Relaxed crystal structures

La2CuAu2 (C2/m), relaxed in r2SCAN:
{"group": "C2/m", "cell": {"a": 11.119, "b": 4.287, "c": 11.62, "beta": 116.98}, "sites": [["La", "4i", 0.0388, 0, 0.3543], ["La", "4i", 0.1889, 0, 0.1119], ["Cu", "4i", 0.2781, 0, 0.6779], ["Au", "4i", 0.3577, 0, 0.4191], ["Au", "4i", 0.4752, 0, 0.1195]]}

Sr2AuPb2 (C2/m), relaxed in r2SCAN:
{"group": "C2/m", "cell": {"a": 11.888, "b": 4.894, "c": 12.054, "beta": 117.14}, "sites": [["Sr", "4i", 0.0142, 0, 0.3321], ["Sr", "4i", 0.1858, 0, 0.1156], ["Au", "4i", 0.2767, 0, 0.6695], ["Pb", "4i", 0.3514, 0, 0.447], ["Pb", "4i", 0.4743, 0, 0.1145]]}

Ba2AgAu2 (C2/m), relaxed in r2SCAN:
{"group": "C2/m", "cell": {"a": 11.997, "b": 4.731, "c": 12.432, "beta": 118.28}, "sites": [["Ba", "4i", 0.0854, 0, 0.3942], ["Ba", "4i", 0.3119, 0, 0.8587], ["Ag", "4i", 0.4103, 0, 0.1789], ["Au", "4i", 0.0514, 0, 0.9179], ["Au", "4i", 0.3694, 0, 0.3869]]}

Nd2PdAu2 (C2/m), relaxed in r2SCAN:
{"group": "C2/m", "cell": {"a": 10.668, "b": 4.05, "c": 11.69, "beta": 110.75}, "sites": [["Nd", "4i", 0.0066, 0, 0.3404], ["Nd", "4i", 0.1823, 0, 0.1135], ["Pd", "4i", 0.2993, 0, 0.6916], ["Au", "4i", 0.3508, 0, 0.4516], ["Au", "4i", 0.459, 0, 0.1099]]}

Na2AuBi2 (C2/m), relaxed in r2SCAN:
{"group": "C2/m", "cell": {"a": 11.48, "b": 4.741, "c": 11.612, "beta": 116.36}, "sites": [["Na", "4i", 0.0054, 0, 0.1806], ["Na", "4i", 0.1801, 0, 0.6182], ["Au", "4i", 0.2873, 0, 0.1761], ["Bi", "4i", 0.351, 0, 0.9487], ["Bi", "4i", 0.4689, 0, 0.6121]]}

Na2AuBi2 (C2/m), relaxed in HSEsol:
{"group": "C2/m", "cell": {"a": 11.415, "b": 4.676, "c": 11.57, "beta": 116.31}, "sites": [["Na", "4i", 0.0054, 0, 0.1804], ["Na", "4i", 0.1841, 0, 0.6186], ["Au", "4i", 0.2871, 0, 0.1739], ["Bi", "4i", 0.3511, 0, 0.9504], ["Bi", "4i", 0.4723, 0, 0.6129]]}
